Relaxed structures: I4/mmm In(110) on P6222 NbGe2(10-10)

6 cells of In(110) on 2 of NbGe2(10-10), with [1-11] along [0001]; the film is strained by +1.9% and −0.6% in the plane and −1.1% along its normal. The learned potential PET-MAD placed the film on the substrate, for up to three pairs of terminations. DFT then relaxed up to 6 Å on each side of the interface, with the rest of the substrate held and the rest of the film rigid, and the same atoms of each slab alone.

The interface (Ge36In30Nb18), relaxed in r2SCAN+rVV10:
84
Lattice="0 6.7684 0 -9.9138 0 0 0 0 38.4" pbc="T T F"
Ge -8.887 0.1 7.676
Ge -3.93 0.1 7.676
Ge -5.978 4.42 7.675
Ge -1.022 4.42 7.675
Ge -7.427 2.259 8.316
Ge -2.47 2.259 8.316
Nb -6.237 0.01 9.084
Nb -1.28 0.01 9.084
Nb -8.629 4.504 9.083
Nb -3.672 4.504 9.083
Ge -9.91 2.255 9.559
Ge -4.953 2.255 9.559
Ge -8.691 0.018 10.457
Ge -3.734 0.018 10.457
Ge -6.177 4.491 10.457
Ge -1.22 4.491 10.457
Nb -7.437 2.256 11.242
Nb -2.48 2.256 11.242
Ge -8.705 4.512 11.873
Ge -3.748 4.512 11.873
Ge -6.161 6.767 11.875
Ge -1.204 6.767 11.875
Ge -4.957 2.255 12.547
Ge -0.001 2.255 12.547
Nb -8.675 0 13.333
Nb -3.718 0 13.333
Nb -6.196 4.512 13.333
Nb -1.239 4.512 13.333
Ge -7.435 2.256 14.078
Ge -2.478 2.256 14.078
Ge -8.65 4.52 14.78
Ge -3.692 4.52 14.79
Ge -6.22 6.761 14.78
Ge -1.263 6.76 14.79
Nb -4.953 2.26 15.465
Nb -0.004 2.253 15.462
Ge -8.651 0.007 16.201
Ge -3.677 0.01 16.195
Ge -6.221 4.506 16.198
Ge -1.276 4.502 16.199
Ge -7.437 2.256 16.807
Ge -2.476 2.26 16.854
Nb -6.171 0.028 17.571
Nb -1.248 0.005 17.633
Nb -8.696 4.486 17.574
Nb -3.704 4.512 17.648
Ge -9.895 2.222 18.444
Ge -4.976 2.288 18.435
Ge -3.651 0 19.057
Ge -1.281 4.537 19.07
Ge -6.393 4.607 19.074
Ge -8.472 6.664 19.08
Nb -7.432 2.25 19.561
Nb -2.481 2.278 19.636
In -3.797 4.579 20.989
In -1.221 6.734 21.028
In -4.998 1.496 21.279
In -9.86 3.006 21.286
In -7.881 0.396 21.839
In -6.963 4.113 21.832
In -2.545 2.296 23.115
In -5.235 5.933 23.483
In -2.253 5.556 23.729
In -9.167 5.208 23.761
In -9.383 1.913 24.084
In -5.99 2.285 24.098
In -7.802 0.427 26.238
In -4.497 0.427 26.238
In -1.193 0.427 26.238
In -7.802 3.811 26.238
In -4.497 3.811 26.238
In -1.193 3.811 26.238
In -9.453 2.114 28.547
In -6.149 2.114 28.547
In -2.844 2.114 28.547
In -9.453 5.498 28.547
In -6.149 5.498 28.547
In -2.844 5.498 28.547
In -7.801 0.426 30.858
In -4.496 0.426 30.858
In -1.192 0.426 30.858
In -7.801 3.81 30.858
In -4.496 3.81 30.858
In -1.192 3.81 30.858

The strained slab of I4/mmm In(110) alone (In30), relaxed in r2SCAN+rVV10:
30
Lattice="0 6.7684 0 -9.9138 0 0 0 0 22.4" pbc="T T F"
In -7.667 0.464 6.404
In -4.366 0.469 6.407
In -1.061 0.479 6.403
In -7.665 3.848 6.401
In -4.361 3.851 6.407
In -1.057 3.87 6.402
In -9.291 2.176 8.788
In -5.987 2.168 8.795
In -2.679 2.174 8.792
In -9.296 5.558 8.792
In -5.993 5.551 8.792
In -2.687 5.559 8.794
In -7.589 0.505 11.206
In -4.285 0.505 11.206
In -0.98 0.505 11.206
In -7.589 3.889 11.206
In -4.285 3.889 11.206
In -0.98 3.889 11.206
In -9.24 2.192 13.515
In -5.936 2.192 13.515
In -2.631 2.192 13.515
In -9.24 5.576 13.515
In -5.936 5.576 13.515
In -2.631 5.576 13.515
In -7.588 0.503 15.825
In -4.283 0.503 15.825
In -0.979 0.503 15.825
In -7.588 3.888 15.825
In -4.283 3.888 15.825
In -0.979 3.888 15.825

The interface (Ge36In30Nb18), relaxed in r2SCAN+rVV10:
84
Lattice="0 6.7684 0 -9.9138 0 0 0 0 38.4" pbc="T T F"
Nb -4.961 2.248 7.582
Nb -0.004 2.248 7.582
Ge -6.001 4.645 7.803
Ge -1.044 4.645 7.803
Ge -8.852 6.633 7.803
Ge -3.895 6.633 7.803
Ge -7.437 2.259 8.501
Ge -2.48 2.259 8.501
Nb -6.181 0.025 9.406
Nb -1.224 0.025 9.406
Nb -8.687 4.49 9.411
Nb -3.73 4.49 9.411
Ge -9.911 2.255 10.225
Ge -4.954 2.255 10.225
Ge -8.665 0.015 10.748
Ge -3.708 0.015 10.748
Ge -6.204 4.495 10.749
Ge -1.248 4.495 10.749
Nb -7.438 2.256 11.553
Nb -2.481 2.256 11.553
Ge -8.701 4.533 12.217
Ge -3.744 4.533 12.217
Ge -6.165 6.748 12.218
Ge -1.208 6.748 12.218
Ge -4.957 2.256 12.934
Ge 0 2.256 12.934
Nb -8.675 0 13.678
Nb -3.718 0 13.678
Nb -6.196 4.512 13.678
Nb -1.239 4.512 13.678
Ge -7.436 2.255 14.442
Ge -2.48 2.257 14.442
Ge -8.653 4.515 15.129
Ge -3.694 4.519 15.135
Ge -6.224 6.759 15.138
Ge -1.268 6.762 15.144
Nb -4.954 2.261 15.761
Nb -0.005 2.257 15.773
Ge -8.649 0.018 16.539
Ge -3.692 0.022 16.55
Ge -6.237 4.483 16.571
Ge -1.283 4.492 16.554
Ge -2.497 2.243 17.295
Ge -7.448 2.253 17.26
Nb -6.168 0.021 17.928
Nb -8.737 4.499 17.936
Nb -3.76 4.517 17.949
Nb -1.196 6.752 18.006
Ge -4.993 2.279 18.677
Ge -0.001 2.261 18.681
Ge -3.57 0.02 19.412
Ge -1.458 4.442 19.44
Ge -8.506 6.719 19.389
Ge -6.281 4.655 19.464
In -8.27 3.551 20.886
In -1.04 0.278 21.128
In -4.135 4.234 21.19
In -7.459 0.798 21.713
In -4.359 1.177 21.737
In -1.162 3.302 21.959
In -6.223 2.986 23.618
In -9.038 5.352 23.57
In -2.498 5.621 23.662
In -5.782 5.964 23.727
In -9.322 1.834 24.09
In -2.851 2.046 24.181
In -7.773 0.21 26.306
In -4.468 0.21 26.306
In -1.164 0.21 26.306
In -7.773 3.594 26.306
In -4.468 3.594 26.306
In -1.164 3.594 26.306
In -9.424 1.897 28.615
In -6.12 1.897 28.615
In -2.815 1.897 28.615
In -9.424 5.281 28.615
In -6.12 5.281 28.615
In -2.815 5.281 28.615
In -7.772 0.209 30.925
In -4.467 0.209 30.925
In -1.162 0.209 30.925
In -7.772 3.593 30.925
In -4.467 3.593 30.925
In -1.162 3.593 30.925
